Relaxed structures: Cs4HgP2

Films of Cs4HgP2 with (11-20) faces were cut to different thicknesses. Each has the bulk's composition, and bare surfaces. Indices refer to the conventional cell of the ordered crystal (R-3m). The in-plane lattice was held at the bulk's, and all atoms relaxed.

Cs4HgP2 (R-3m), relaxed in HSE06:
{"group": "R-3m", "cell": {"a": 6.248, "c": 28.383}, "sites": [["Cs", "6c", 0, 0, 0.2074], ["Cs", "6c", 0, 0, 0.3852], ["Hg", "3a", 0, 0, 0], ["P", "6c", 0, 0, 0.0845]]}

The (11-20) surface of Cs4HgP2 (R-3m), 6.1 Å film, relaxed in HSE06:
14
Lattice="10.1407 -0.0188 0 -3.8337 10.1243 0 0 0 16.0529" pbc="T T F"
Cs 7.732 1.938 5.993
Cs -1.425 8.167 5.993
Cs 2.79 3.117 6.433
Cs 3.517 6.989 6.433
P 5.873 4.609 7.487
P 0.434 5.496 7.487
Hg -1.917 5.062 7.671
Hg 0 0 8.382
P 2.35 0.434 8.566
P 3.956 9.672 8.566
Cs 5.434 1.926 9.62
Cs 0.873 8.179 9.62
Cs 0.491 3.105 10.06
Cs 5.816 7.001 10.06

The (11-20) surface of Cs4HgP2 (R-3m), 6.1 Å film, relaxed in PBEsol:
14
Lattice="9.9548 0 0 -3.7451 9.8904 0 0 0 16.0529" pbc="T T F"
Cs 7.616 1.903 6.016
Cs -1.406 7.987 6.016
Cs 2.764 3.039 6.435
Cs 3.446 6.852 6.435
P 5.745 4.513 7.473
P 0.465 5.377 7.473
Hg -1.873 4.945 7.692
Hg 0 0 8.361
P 2.337 0.432 8.58
P 3.873 9.459 8.58
Cs 5.318 1.906 9.618
Cs 0.891 7.984 9.618
Cs 0.466 3.042 10.037
Cs 5.744 6.848 10.037

The (11-20) surface of Cs4HgP2 (R-3m), 6.1 Å film, relaxed in r2SCAN:
14
Lattice="10.1138 -0.0108 0 -3.8157 10.0768 0 0 0 16.0529" pbc="T T F"
Cs 7.828 2.005 5.974
Cs -1.53 8.061 5.974
Cs 2.826 3.079 6.442
Cs 3.472 6.987 6.442
P 5.855 4.649 7.475
P 0.443 5.417 7.475
Hg -1.908 5.038 7.735
Hg 0 0 8.317
P 2.351 0.378 8.578
P 3.947 9.688 8.578
Cs 5.38 1.948 9.611
Cs 0.919 8.118 9.611
Cs 0.378 3.023 10.079
Cs 5.92 7.043 10.079

The (11-20) surface of Cs4HgP2 (R-3m), 9.2 Å film, relaxed in HSE06:
21
Lattice="10.1407 -0.0188 0 -3.8337 10.1243 0 0 0 19.1059" pbc="T T F"
Cs 7.83 1.363 6.366
Cs 2.686 3.119 6.445
Cs 3.621 6.986 6.445
Cs -1.523 8.743 6.366
Hg -1.917 5.062 6.475
P 5.956 4.24 6.644
P 0.351 5.866 6.644
Hg 0 0 9.553
P 2.286 0.702 9.553
Cs 5.422 2.149 9.553
Cs -0.089 3.777 9.553
Cs 6.396 6.329 9.553
Cs 0.885 7.956 9.553
P 4.021 9.404 9.553
P 5.956 4.24 12.462
P 0.351 5.866 12.462
Hg -1.917 5.062 12.631
Cs 7.83 1.363 12.74
Cs 2.686 3.119 12.661
Cs 3.621 6.986 12.661
Cs -1.523 8.743 12.74

The (11-20) surface of Cs4HgP2 (R-3m), 9.2 Å film, relaxed in PBEsol:
21
Lattice="9.9548 0 0 -3.7451 9.8904 0 0 0 19.1059" pbc="T T F"
Cs 7.731 1.327 6.425
Cs -1.522 8.563 6.425
Cs 2.631 3.039 6.544
Hg -1.873 4.945 6.544
Cs 3.578 6.851 6.544
P 5.832 4.133 6.704
P 0.378 5.757 6.704
Hg 0 0 9.553
P 2.267 0.724 9.553
Cs 5.356 2.093 9.553
Cs -0.111 3.689 9.553
Cs 6.32 6.202 9.553
Cs 0.854 7.798 9.553
P 3.943 9.167 9.553
P 5.832 4.133 12.402
P 0.378 5.757 12.402
Cs 2.631 3.039 12.562
Hg -1.873 4.945 12.562
Cs 3.578 6.851 12.562
Cs 7.731 1.327 12.681
Cs -1.522 8.563 12.681

The (11-20) surface of Cs4HgP2 (R-3m), 9.2 Å film, relaxed in r2SCAN:
21
Lattice="10.1138 -0.0108 0 -3.8157 10.0768 0 0 0 19.1059" pbc="T T F"
Cs 7.895 1.368 6.373
Cs -1.597 8.698 6.373
Cs 2.678 3.092 6.491
Hg -1.908 5.038 6.496
Cs 3.62 6.974 6.491
P 5.944 4.22 6.655
P 0.354 5.846 6.655
Hg 0 0 9.553
P 2.277 0.72 9.553
Cs 5.431 2.126 9.553
Cs -0.159 3.736 9.553
Cs 6.457 6.33 9.553
Cs 0.867 7.94 9.553
P 4.021 9.346 9.553
P 5.944 4.22 12.45
P 0.354 5.846 12.45
Cs 2.678 3.092 12.614
Hg -1.908 5.038 12.61
Cs 3.62 6.974 12.614
Cs 7.895 1.368 12.733
Cs -1.597 8.698 12.733

The (11-20) surface of Cs4HgP2 (R-3m), 12.2 Å film, relaxed in HSE06:
28
Lattice="10.1407 -0.0188 0 -3.8337 10.1243 0 0 0 22.1588" pbc="T T F"
Cs 7.78 1.397 6.202
Cs -1.473 8.709 6.202
Cs 2.669 3.127 6.425
Cs 3.638 6.979 6.425
Hg -1.917 5.062 6.688
P 5.957 4.244 6.821
P 0.35 5.862 6.821
Hg 0 0 9.138
P 2.274 0.746 9.211
P 4.033 9.359 9.211
Cs 5.462 2.093 9.624
Cs 0.845 8.013 9.624
Cs 0.002 3.817 9.709
Cs 6.305 6.288 9.709
Cs 8.222 1.226 12.45
Cs -1.915 8.879 12.45
Cs 2.762 2.951 12.535
Cs 3.545 7.155 12.535
P 5.949 4.297 12.948
P 0.358 5.809 12.948
Hg -1.917 5.062 13.02
P 2.267 0.8 15.338
P 4.04 9.306 15.338
Hg 0 0 15.47
Cs 5.555 1.916 15.733
Cs 0.752 8.189 15.733
Cs 0.443 3.647 15.957
Cs 5.864 6.459 15.957

The (11-20) surface of Cs4HgP2 (R-3m), 12.2 Å film, relaxed in PBEsol:
28
Lattice="9.9548 0 0 -3.7451 9.8904 0 0 0 22.1588" pbc="T T F"
Cs 7.669 1.358 6.305
Cs -1.459 8.533 6.305
Cs 2.62 3.05 6.519
Cs 3.59 6.84 6.519
Hg -1.873 4.945 6.777
P 5.829 4.141 6.9
P 0.381 5.75 6.9
Hg 0 0 9.193
P 2.26 0.754 9.277
P 3.95 9.137 9.277
Cs 5.384 2.061 9.687
Cs -0.019 3.726 9.736
Cs 6.229 6.165 9.736
Cs 0.826 7.829 9.687
Cs 8.102 1.219 12.423
Cs -1.892 8.671 12.423
Cs 2.699 2.884 12.472
Cs 3.511 7.007 12.472
P 5.823 4.191 12.881
P 0.387 5.699 12.881
Hg -1.873 4.945 12.966
P 2.253 0.804 15.259
P 3.957 9.086 15.259
Hg 0 0 15.382
Cs 5.462 1.895 15.64
Cs 0.747 7.995 15.64
Cs 0.414 3.587 15.854
Cs 5.796 6.303 15.854

The (11-20) surface of Cs4HgP2 (R-3m), 12.2 Å film, relaxed in r2SCAN:
28
Lattice="10.1138 -0.0108 0 -3.8157 10.0768 0 0 0 22.1588" pbc="T T F"
Cs 7.848 1.404 6.226
Cs -1.55 8.662 6.226
Cs 2.67 3.102 6.438
Cs 3.628 6.964 6.438
Hg -1.908 5.038 6.711
P 5.941 4.227 6.827
P 0.357 5.839 6.827
Hg 0 0 9.161
P 2.268 0.756 9.242
P 4.03 9.31 9.242
Cs 5.465 2.089 9.658
Cs -0.056 3.779 9.713
Cs 6.354 6.287 9.713
Cs 0.834 7.977 9.658
Cs 8.262 1.248 12.446
Cs -1.964 8.818 12.446
Cs 2.741 2.938 12.501
Cs 3.557 7.128 12.501
P 5.938 4.272 12.917
P 0.361 5.794 12.917
Hg -1.908 5.038 12.998
P 2.265 0.801 15.332
P 4.033 9.265 15.332
Hg 0 0 15.448
Cs 5.536 1.926 15.721
Cs 0.762 8.14 15.721
Cs 0.358 3.624 15.933
Cs 5.94 6.442 15.933

The (11-20) surface of Cs4HgP2 (R-3m), 15.3 Å film, relaxed in HSE06:
35
Lattice="10.1407 -0.0188 0 -3.8337 10.1243 0 0 0 25.2118" pbc="T T F"
Cs 7.803 1.368 6.229
Cs -1.497 8.738 6.229
Cs 2.688 3.12 6.384
Cs 3.619 6.986 6.384
Hg -1.917 5.062 6.519
P 5.959 4.231 6.666
P 0.348 5.875 6.666
Hg 0 0 9.277
P 2.269 0.763 9.325
P 4.038 9.342 9.325
Cs -0.001 3.804 9.547
Cs 6.308 6.301 9.547
Cs 5.477 2.114 9.563
Cs 0.83 7.991 9.563
Cs 8.135 1.129 12.606
Cs 2.709 2.968 12.606
P 5.974 4.212 12.606
Hg -1.917 5.062 12.606
P 0.333 5.894 12.606
Cs 3.598 7.138 12.606
Cs -1.828 8.976 12.606
Cs 5.477 2.114 15.649
Cs 0.83 7.991 15.649
Cs -0.001 3.804 15.664
Cs 6.308 6.301 15.664
Hg 0 0 15.934
P 2.269 0.763 15.887
P 4.038 9.342 15.887
P 5.959 4.231 18.546
P 0.348 5.875 18.546
Hg -1.917 5.062 18.692
Cs 2.688 3.12 18.828
Cs 3.619 6.986 18.828
Cs 7.803 1.368 18.983
Cs -1.497 8.738 18.983

The (11-20) surface of Cs4HgP2 (R-3m), 15.3 Å film, relaxed in PBEsol:
35
Lattice="9.9548 0 0 -3.7451 9.8904 0 0 0 25.2118" pbc="T T F"
Cs 7.698 1.333 6.366
Cs -1.488 8.558 6.366
Cs 2.633 3.042 6.523
Cs 3.576 6.849 6.523
Hg -1.873 4.945 6.654
P 5.832 4.129 6.785
P 0.378 5.761 6.785
Hg 0 0 9.358
P 2.255 0.769 9.412
P 3.955 9.121 9.412
Cs 5.394 2.074 9.641
Cs -0.012 3.714 9.617
Cs 6.222 6.177 9.617
Cs 0.816 7.816 9.641
Cs 8.021 1.13 12.606
Cs 2.652 2.887 12.606
P 5.843 4.119 12.606
Hg -1.873 4.945 12.606
P 0.367 5.771 12.606
Cs 3.558 7.003 12.606
Cs -1.812 8.761 12.606
Cs 5.394 2.074 15.571
Cs -0.012 3.714 15.594
Cs 6.222 6.177 15.594
Cs 0.816 7.816 15.571
P 2.255 0.769 15.799
P 3.955 9.121 15.799
Hg 0 0 15.854
P 5.832 4.129 18.426
P 0.378 5.761 18.426
Hg -1.873 4.945 18.558
Cs 2.633 3.042 18.688
Cs 3.576 6.849 18.688
Cs 7.698 1.333 18.846
Cs -1.488 8.558 18.846

The (11-20) surface of Cs4HgP2 (R-3m), 15.3 Å film, relaxed in r2SCAN:
35
Lattice="10.1138 -0.0108 0 -3.8157 10.0768 0 0 0 25.2118" pbc="T T F"
Cs 7.87 1.377 6.257
Cs -1.571 8.689 6.257
Cs 2.682 3.093 6.416
Cs 3.616 6.973 6.416
Hg -1.908 5.038 6.551
P 5.944 4.217 6.682
P 0.354 5.849 6.682
Hg 0 0 9.299
P 2.264 0.768 9.352
P 4.034 9.298 9.352
Cs 5.472 2.106 9.583
Cs -0.062 3.762 9.564
Cs 6.361 6.304 9.564
Cs 0.827 7.96 9.583
Cs 8.179 1.155 12.606
Cs 2.694 2.942 12.606
P 5.958 4.199 12.606
Hg -1.908 5.038 12.606
P 0.34 5.867 12.606
Cs 3.604 7.124 12.606
Cs -1.881 8.911 12.606
Cs 5.472 2.106 15.629
Cs -0.062 3.762 15.648
Cs 6.361 6.304 15.648
Cs 0.827 7.96 15.629
Hg 0 0 15.912
P 2.264 0.768 15.86
P 4.034 9.298 15.86
P 5.944 4.217 18.53
P 0.354 5.849 18.53
Hg -1.908 5.038 18.661
Cs 2.682 3.093 18.796
Cs 3.616 6.973 18.796
Cs 7.87 1.377 18.955
Cs -1.571 8.689 18.955
